Relaxed surfaces of AlAsO4 (Cmcm)

Miller indices refer to the conventional cell with roughly a = 5.4 Å, b = 7.8 Å, c = 6.0 Å. A slab's termination, or an adsorbate's site, needn't be the most stable one. Unless it was free, the lattice is the bulk crystal's, which may come from another functional.

A (112) slab (10 Al, 10 As and 40 O atoms), relaxed in r2SCAN:
60
Lattice="4.7475 0 0 -1.1782 10.6558 0 0 0 25.2368" pbc="T T F"
O 3.2 0.047 6.542
O -0.848 8.475 6.592
O 3.247 2.814 6.981
O 4.085 5.499 7.024
As 3.371 9.977 7.219
O 0.818 0.657 7.301
Al 2.412 1.342 7.511
Al 3.598 7.061 7.672
As 3.993 4.034 7.878
O 1.916 6.734 8.162
O 0.819 3.607 8.285
O 2.758 9.42 8.675
O 3.157 4.357 9.292
O -0.37 7.341 9.343
O 2.446 1.644 9.364
As 1.268 6.883 9.7
O 0.292 9.812 9.718
Al 1.642 3.673 9.931
Al 3.509 8.974 10.243
As 2.286 0.355 10.506
O 1.172 5.444 10.627
O 0.255 2.847 10.736
O 2.024 7.979 10.671
O 2.716 10.6 10.951
O 1.504 0.796 11.891
O 2.627 3.712 11.854
O -0.609 8.825 12.066
As 4.245 3.236 12.162
O 3.287 6.239 12.214
Al 0 0 12.618
Al 1.785 5.328 12.618
O 0.283 4.417 13.023
As -0.676 7.42 13.075
O 4.178 1.831 13.171
O 2.065 9.86 13.346
O 0.942 6.944 13.383
O 0.853 0.056 14.286
O 3.315 7.809 14.501
O 1.545 2.676 14.566
O 2.398 5.212 14.609
As 1.283 10.301 14.731
Al 0.06 1.682 14.994
Al 1.927 6.983 15.306
O 3.277 0.844 15.519
As 2.301 3.772 15.537
O 3.94 3.315 15.894
O 0.413 6.299 15.945
O 1.124 9.012 15.873
O 0.812 1.236 16.562
O 2.75 7.049 16.952
O 1.653 3.922 17.074
As -0.423 6.622 17.359
Al -0.029 3.594 17.565
Al 1.158 9.314 17.726
O 2.752 9.999 17.936
As 0.198 0.679 18.018
O -0.515 5.157 18.213
O 0.322 7.842 18.256
O 4.418 2.181 18.645
O 0.37 10.609 18.695

A (001) slab (8 Al, 8 As and 32 O atoms), relaxed in r2SCAN:
48
Lattice="4.7475 0 0 -1.1782 8.7986 0 0 0 25.9418" pbc="T T F"
O 0.963 2.078 6.53
O 2.563 8.442 6.457
Al 0.37 0.506 7.084
O 3.888 3.957 7.497
O 1.939 5.935 7.497
O 0.206 8.019 7.645
As 1.819 7.58 7.719
As 0.359 2.908 7.906
O 4.44 1.432 8.552
Al 2.748 4.792 8.572
O 1.502 3.592 8.886
O 2.495 7.916 9.2
O 3.668 5.43 9.857
O 1.573 0.968 10.14
Al 4.722 0.178 10.175
As -0.603 5.96 11.389
O -0.718 7.67 11.394
O 3.862 0.936 11.537
O 0.999 5.557 11.539
As 2.256 1.553 11.567
O 2.454 3.196 11.566
O 3.291 5.418 12.687
Al 1.791 4.44 12.761
O 1.473 0.957 12.891
O 0.312 3.442 13.051
Al 3.563 8.758 13.181
O 2.063 7.78 13.255
O 4.078 1.203 14.375
As 4.276 2.846 14.375
O 2.67 3.463 14.405
O -0.392 7.641 14.403
O 1.325 5.528 14.547
As 1.21 7.238 14.553
O 0.212 3.432 15.802
Al 1.81 4.221 15.767
O 1.686 7.768 16.085
O 2.859 5.282 16.742
O 0.283 0.807 17.056
O 2.092 2.967 17.39
Al 2.606 8.406 17.369
As 1.426 1.491 18.036
As 3.535 5.618 18.223
O 0.401 5.179 18.297
O 2.645 0.442 18.445
O 3.415 7.263 18.445
Al 1.415 3.894 18.858
O 0.821 2.322 19.412
O 2.791 4.756 19.485
